Relaxed structures: Pm-3m NiAl(110) on P42/mnm TiO2(100)

6 cells of NiAl(110) on 5 of TiO2(100), with [001] along [01-1]; the film is strained by +2.6% and −4.6% in the plane and +1.9% along its normal. The learned potential PET-MAD placed the film on the substrate, for up to three pairs of terminations. DFT then relaxed up to 6 Å on each side of the interface, with the rest of the substrate held and the rest of the film rigid, and the same atoms of each slab alone.

The interface (36 Al, 36 Ni, 80 O and 40 Ti atoms), relaxed in r2SCAN+rVV10:
192
Lattice="2.9574 4.5875 0 -11.8296 4.5875 0 0 0 43.2" pbc="T T F"
O -2.959 1.715 6.689
O -0.002 1.715 6.689
O -8.874 6.302 6.689
O -5.917 6.302 6.689
O -2.959 6.302 6.689
Ti -4.44 2.211 7.664
Ti -1.482 2.211 7.664
Ti -10.354 6.798 7.664
Ti -7.397 6.798 7.664
Ti -4.44 6.798 7.664
O -5.912 3.413 8.446
O -2.955 3.413 8.446
O 0.003 3.413 8.446
O -8.87 8 8.446
O -5.912 8 8.446
O -1.478 1.005 9.033
O -10.35 5.592 9.033
O -7.393 5.592 9.033
O -4.435 5.592 9.033
O -1.478 5.592 9.033
Ti -8.882 4.555 9.906
Ti -5.924 4.555 9.906
Ti -2.967 4.555 9.906
Ti -0.01 4.555 9.906
Ti -8.882 9.142 9.906
O -7.394 3.74 10.801
O -4.437 3.74 10.801
O -1.479 3.74 10.801
O 1.478 3.74 10.801
O -7.394 8.327 10.801
O -2.957 1.45 11.315
O 0.001 1.45 11.315
O -8.872 6.037 11.315
O -5.914 6.037 11.315
O -2.957 6.037 11.315
Ti -4.436 2.294 12.22
Ti -1.479 2.294 12.22
Ti 1.479 2.294 12.22
Ti -7.394 6.881 12.22
Ti -4.436 6.881 12.22
O -5.915 3.192 13.118
O -2.957 3.192 13.118
O 0 3.192 13.118
O -8.872 7.779 13.118
O -5.915 7.779 13.118
O -1.479 0.898 13.615
O -10.351 5.485 13.615
O -7.394 5.485 13.615
O -4.436 5.485 13.615
O -1.479 5.485 13.615
Ti 0 0 14.513
Ti -8.872 4.588 14.513
Ti -5.915 4.588 14.513
Ti -2.957 4.588 14.513
Ti 0 4.587 14.513
O -7.394 3.689 15.411
O -4.436 3.689 15.411
O -1.479 3.689 15.411
O 1.479 3.689 15.411
O -7.394 8.277 15.411
O -2.957 1.396 15.909
O 0 1.396 15.909
O -8.872 5.983 15.909
O -5.915 5.983 15.909
O -2.957 5.983 15.909
Ti -4.436 2.294 16.807
Ti -1.479 2.294 16.807
Ti 1.479 2.294 16.807
Ti -7.394 6.881 16.807
Ti -4.436 6.881 16.807
O -5.915 3.192 17.705
O -2.957 3.192 17.705
O 0 3.192 17.705
O -8.872 7.779 17.705
O -5.915 7.779 17.705
O -1.479 0.898 18.203
O -10.351 5.485 18.203
O -7.394 5.485 18.203
O -4.436 5.485 18.203
O -1.479 5.485 18.203
Ti 0 0 19.101
Ti -8.872 4.588 19.101
Ti -5.915 4.588 19.101
Ti -2.957 4.588 19.101
Ti 0 4.587 19.101
O -7.389 3.667 19.998
O -4.451 3.656 20.008
O -1.47 3.675 20.043
O -7.413 8.241 19.987
O 1.465 3.684 20.05
O -5.928 5.952 20.529
O -2.949 1.362 20.552
O -0.001 1.356 20.595
O -8.93 5.929 20.575
O -2.983 5.909 20.593
Ti -4.411 2.253 21.311
Ti -7.455 6.854 21.307
Ti -4.469 6.907 21.329
Ti -1.429 2.315 21.428
Ti 1.415 2.382 21.44
O -5.934 7.879 22.222
O -5.947 3.225 22.307
O -2.992 3.251 22.277
O -8.845 7.851 22.317
O -0.062 3.219 22.517
O -7.386 5.644 22.895
O -1.453 5.632 22.922
O -4.564 5.662 22.913
O -1.539 0.969 23.004
O -10.384 5.641 23.005
Ti -3.03 4.664 23.38
Ti -8.897 4.592 23.474
Ti -5.962 4.53 23.585
Ti 2.931 4.567 23.589
Ti -0.07 4.621 23.876
O -4.521 3.791 24.637
O -7.473 3.914 24.69
O -7.137 8.248 24.677
O 1.696 3.705 24.804
O -1.994 4.085 24.823
Al -6.326 7.17 26.031
Al -4.291 2.647 26.083
Al 0.708 2.609 26.107
Ni -1.727 2.641 26.238
Ni -10.286 4.92 26.244
Al -0.902 0.359 26.278
Al -7.702 4.922 26.25
Ni -5.214 4.996 26.31
Al -2.753 5.003 26.291
Ni -3.835 7.163 26.338
Ni -0.315 5.061 26.408
Ni -8.73 7.076 26.459
Ni -8.499 3.726 28.165
Ni -3.557 3.778 28.181
Al -2.521 1.525 28.34
Ni -0.083 1.492 28.257
Al -6.014 3.777 28.274
Al -1.08 3.784 28.309
Ni 1.369 3.759 28.256
Al -9.48 6.016 28.334
Ni -6.992 6.074 28.271
Al -4.523 6.064 28.321
Ni -2.02 6.093 28.288
Al -7.997 8.353 28.314
Al -0.823 0.325 30.328
Ni -6.717 2.609 30.323
Al -4.27 2.633 30.334
Al 0.651 2.612 30.337
Al -7.732 4.895 30.308
Ni -5.277 4.912 30.334
Al -2.8 4.911 30.319
Ni -0.315 4.903 30.344
Ni -8.722 7.203 30.345
Al -6.245 7.202 30.325
Ni -1.814 2.637 30.363
Ni -10.184 4.885 30.357
Al -2.56 1.475 32.384
Ni -0.095 1.475 32.394
Ni -8.474 3.769 32.394
Al -6.01 3.769 32.384
Ni -3.545 3.769 32.394
Al -1.081 3.769 32.384
Ni 1.384 3.769 32.394
Al -9.46 6.062 32.384
Ni -6.996 6.062 32.394
Al -4.531 6.062 32.384
Ni -2.067 6.062 32.394
Al -7.981 8.356 32.384
Ni -6.747 2.62 34.401
Ni -1.818 2.62 34.401
Ni -10.198 4.914 34.401
Ni -5.269 4.914 34.401
Ni -0.34 4.914 34.401
Ni -8.719 7.208 34.401
Al -0.833 0.327 34.45
Al -4.283 2.621 34.45
Al 0.646 2.621 34.45
Al -7.734 4.914 34.45
Al -2.804 4.914 34.45
Al -6.255 7.208 34.45
Ni -0.092 1.473 36.417
Ni -8.472 3.767 36.417
Ni -3.543 3.767 36.417
Ni 1.386 3.767 36.417
Ni -6.993 6.061 36.417
Ni -2.064 6.061 36.417
Al -2.557 1.476 36.548
Al -6.007 3.769 36.548
Al -1.078 3.769 36.548
Al -9.457 6.063 36.548
Al -4.528 6.063 36.548
Al -7.979 8.357 36.548

The strained slab of Pm-3m NiAl(110) alone (36 Al and 36 Ni atoms), relaxed in r2SCAN+rVV10:
72
Lattice="2.9574 4.5875 0 -11.8296 4.5875 0 0 0 24" pbc="T T F"
Al -4.334 2.581 6.784
Al 0.595 2.581 6.784
Al -7.785 4.875 6.784
Al -2.856 4.875 6.784
Al 2.073 4.875 6.784
Al -6.306 7.168 6.784
Ni -1.87 2.581 6.954
Ni -10.249 4.875 6.954
Ni -5.32 4.875 6.954
Ni -0.391 4.875 6.954
Ni -8.771 7.168 6.954
Ni -3.841 7.168 6.954
Al -2.609 1.433 8.917
Ni -0.144 1.433 8.935
Ni -8.524 3.727 8.935
Al -6.059 3.727 8.917
Ni -3.595 3.727 8.935
Al -1.13 3.727 8.917
Ni 1.335 3.727 8.935
Al -9.509 6.021 8.917
Ni -7.045 6.021 8.935
Al -4.58 6.021 8.917
Ni -2.116 6.021 8.935
Al -8.031 8.315 8.917
Al -4.333 2.58 10.977
Ni -1.869 2.579 10.962
Al 0.596 2.58 10.977
Ni -10.248 4.873 10.962
Al -7.784 4.873 10.977
Ni -5.319 4.873 10.962
Al -2.854 4.873 10.977
Ni -0.39 4.873 10.962
Al 2.075 4.873 10.977
Ni -8.769 7.167 10.962
Al -6.305 7.167 10.977
Ni -3.84 7.167 10.962
Al -2.609 1.433 13.02
Ni -0.144 1.433 13.03
Ni -8.524 3.727 13.03
Al -6.059 3.726 13.02
Ni -3.595 3.727 13.03
Al -1.13 3.727 13.02
Ni 1.334 3.727 13.03
Al -9.509 6.02 13.02
Ni -7.045 6.02 13.03
Al -4.58 6.02 13.02
Ni -2.116 6.02 13.03
Al -8.031 8.314 13.02
Ni -1.868 2.578 15.037
Ni -10.247 4.872 15.037
Ni -5.318 4.872 15.037
Ni -0.389 4.872 15.037
Ni -8.768 7.166 15.037
Ni -3.839 7.166 15.037
Al -4.332 2.579 15.086
Al 0.597 2.579 15.086
Al -7.783 4.872 15.086
Al -2.854 4.872 15.086
Al 2.075 4.872 15.086
Al -6.304 7.166 15.086
Ni -0.142 1.431 17.053
Ni -8.521 3.725 17.053
Ni -3.592 3.725 17.053
Ni 1.337 3.725 17.053
Ni -7.042 6.018 17.053
Ni -2.113 6.018 17.053
Al -2.606 1.434 17.184
Al -6.056 3.727 17.184
Al -1.127 3.727 17.184
Al -9.507 6.021 17.184
Al -4.578 6.021 17.184
Al -8.028 8.315 17.184
